Relaxed surfaces of Y2AlC (P63/mmc)

Miller indices refer to the conventional cell with roughly a = 3.6 Å, c = 15.6 Å. A slab's termination, or an adsorbate's site, needn't be the most stable one. Unless it was free, the lattice is the bulk crystal's, which may come from another functional.

A (10-10) slab (8 Al, 8 C and 16 Y atoms, net moment 0.6 μB), relaxed in r2SCAN with the first 16 atoms held:
32
Lattice="3.5774 0 0 0 15.9605 0 0 0 28.7252" pbc="T T F"
Y 1.789 1.362 11.781
Y 1.789 6.618 11.781
Al 1.789 11.97 11.781
C 0 0 12.814
C 0 7.98 12.814
Al 1.789 3.99 13.846
Y 1.789 9.343 13.846
Y 1.789 14.598 13.846
Y 0 1.362 14.879
Y 0 6.618 14.879
Al 0 11.97 14.879
C 1.789 0 15.912
C 1.789 7.98 15.912
Al 0 3.99 16.944
Y 0 9.343 16.944
Y 0 14.598 16.944
Y 0 1.431 8.818
Y 0 6.549 8.818
C 1.789 0.154 9.722
Al 1.789 3.99 9.681
C 1.789 7.826 9.722
Y 0 9.297 10.697
Y 0 14.644 10.697
Al 0 3.99 11.719
Al 1.789 11.97 17.006
Y 1.789 1.317 18.028
Y 1.789 6.663 18.028
C 0 8.135 19.004
Al 0 11.97 19.044
C 0 15.806 19.004
Y 1.789 9.412 19.907
Y 1.789 14.529 19.907

A (11-20) slab (12 Al, 12 C and 24 Y atoms, net moment 3.7 μB), relaxed in r2SCAN with the first 16 atoms held:
48
Lattice="6.1963 0 0 0 15.9605 0 0 0 24.2435" pbc="T T F"
C 0 0 11.227
Y 4.131 1.362 11.227
Al 2.065 3.99 11.227
Y 4.131 6.618 11.227
C 0 7.98 11.227
Y 2.065 9.343 11.227
Al 4.131 11.97 11.227
Y 2.065 14.598 11.227
C 3.098 0 13.016
Y 1.033 1.362 13.016
Al 5.164 3.99 13.016
Y 1.033 6.618 13.016
C 3.098 7.98 13.016
Y 5.164 9.343 13.016
Al 1.033 11.97 13.016
Y 5.164 14.598 13.016
Y 4.299 1.198 7.556
Y 4.299 6.782 7.556
Y 1.898 9.178 7.556
Y 1.898 14.763 7.556
C 0 0 7.93
C 0 7.98 7.93
Al 3.584 3.99 9.04
Al 2.612 11.97 9.04
C 3.098 0 9.245
C 3.098 7.98 9.245
Y 1.088 1.396 9.429
Y 1.088 6.584 9.429
Y 5.108 9.376 9.429
Y 5.108 14.564 9.429
Al 5.742 3.99 10.498
Al 0.454 11.97 10.498
Al 2.644 3.99 13.745
Al 3.553 11.97 13.745
Y 4.186 1.396 14.815
Y 4.186 6.584 14.815
Y 2.01 9.376 14.815
Y 2.01 14.564 14.815
C 0 0 14.998
C 0 7.98 14.998
Al 0.486 3.99 15.204
Al 5.71 11.97 15.204
C 3.098 0 16.313
C 3.098 7.98 16.313
Y 1.201 1.198 16.688
Y 1.201 6.782 16.688
Y 4.996 9.178 16.688
Y 4.996 14.763 16.688

A (20-21) slab (14 Al, 14 C and 28 Y atoms, net moment 1.1 μB), relaxed in r2SCAN with the first 25 atoms held:
56
Lattice="3.5774 0 0 1.7887 32.071 0 0 0 28.1516" pbc="T T F"
Y 1.789 16.743 11.768
C 3.577 7.344 11.893
Y 3.577 30.017 12.018
Y 1.789 21.974 12.275
Al 1.789 3.273 12.536
C 3.577 15.287 12.664
Al 1.789 27.301 12.793
Y 1.789 8.601 13.053
Y 3.577 0.558 13.31
C 3.577 23.23 13.435
Y 1.789 13.832 13.56
Y 3.577 5.789 13.817
Al 1.789 19.159 14.077
C 3.577 31.173 14.206
Al 3.577 11.116 14.334
Y 1.789 24.486 14.594
Y 3.577 16.444 14.851
C 1.789 7.045 14.977
Y 1.789 29.717 15.102
Y 3.577 21.675 15.359
Al 3.577 2.974 15.619
C 1.789 14.988 15.748
Al 3.577 27.002 15.876
Y 3.577 8.301 16.136
Y 1.789 0.259 16.393
Y 3.577 6.378 7.835
C 1.789 7.44 8.838
Y 3.577 17.06 8.832
Y 3.577 22.181 9.316
C 1.789 15.695 9.622
Al 1.789 19.546 9.866
Y 3.577 8.868 10.006
Y 1.789 0.779 10.292
C 1.789 23.367 10.343
Al 3.577 3.451 10.482
Y 3.577 14.156 10.466
Y 1.789 6.058 10.823
C 1.789 31.544 11.185
Y 3.577 24.728 11.466
Al 1.789 11.364 11.595
Al 3.577 19.371 11.904
Al 1.789 10.903 16.475
C 1.789 23.069 16.473
Y 3.577 13.528 16.574
Al 3.577 18.811 16.595
Y 1.789 5.535 16.956
C 1.789 30.792 17.238
Y 3.577 24.118 17.606
Al 1.789 26.816 17.789
Y 1.789 16.09 17.926
C 3.577 6.905 18.066
Y 3.577 29.489 18.118
Al 3.577 10.719 18.499
C 3.577 14.562 18.751
Y 1.789 8.097 19.088
Y 1.789 13.191 19.53
